Relaxed surfaces of Pb2GaZr4N2 (P3m1)

Miller indices refer to the conventional cell with roughly a = 6.7 Å, c = 17.8 Å. A slab's termination, or an adsorbate's site, needn't be the most stable one. Unless it was free, the lattice is the bulk crystal's, which may come from another functional.

A (0001) slab with NH3 added as an adsorbate (Ga4H3N9Pb8Zr16), relaxed in r2SCAN with the first 16 atoms held:
40
Lattice="6.6128 0 0 -3.3064 5.7268 0 0 0 29.7813" pbc="T T F"
Pb 1.651 0.953 6.329
Pb 4.962 0.953 6.329
Pb 0 3.818 6.325
Pb 3.306 3.82 6.329
Zr 0 0 9.006
Zr -1.645 2.868 8.999
Zr 1.645 2.868 8.999
Zr 0 5.718 8.999
N 0 1.915 10.245
N 3.306 1.909 10.21
N -1.648 4.769 10.245
N 1.648 4.769 10.245
Zr 1.678 0.969 11.453
Zr 4.935 0.969 11.453
Zr 0 3.818 11.519
Zr 3.306 3.79 11.453
Pb 0.001 0 13.757
Ga 3.307 0.04 13.76
Ga 1.688 2.844 13.76
Ga 4.926 2.844 13.76
Zr 0.002 3.819 16.007
Zr 1.672 0.966 16.064
Zr 4.943 0.965 16.064
Zr 3.308 3.798 16.064
N 0.002 1.924 17.317
N 3.308 1.91 17.306
N -1.639 4.766 17.317
N 1.643 4.766 17.317
Zr 0.002 0.001 18.522
Zr 3.308 0.007 18.561
Zr 1.66 2.862 18.561
Zr 4.956 2.861 18.561
Ga -0.002 3.817 20.688
Pb 1.663 0.96 21.151
Pb 4.955 0.96 21.151
Pb 3.309 3.811 21.151
N 0.005 3.821 22.774
H 0.006 2.863 23.117
H -0.824 4.301 23.117
H 0.837 4.301 23.113
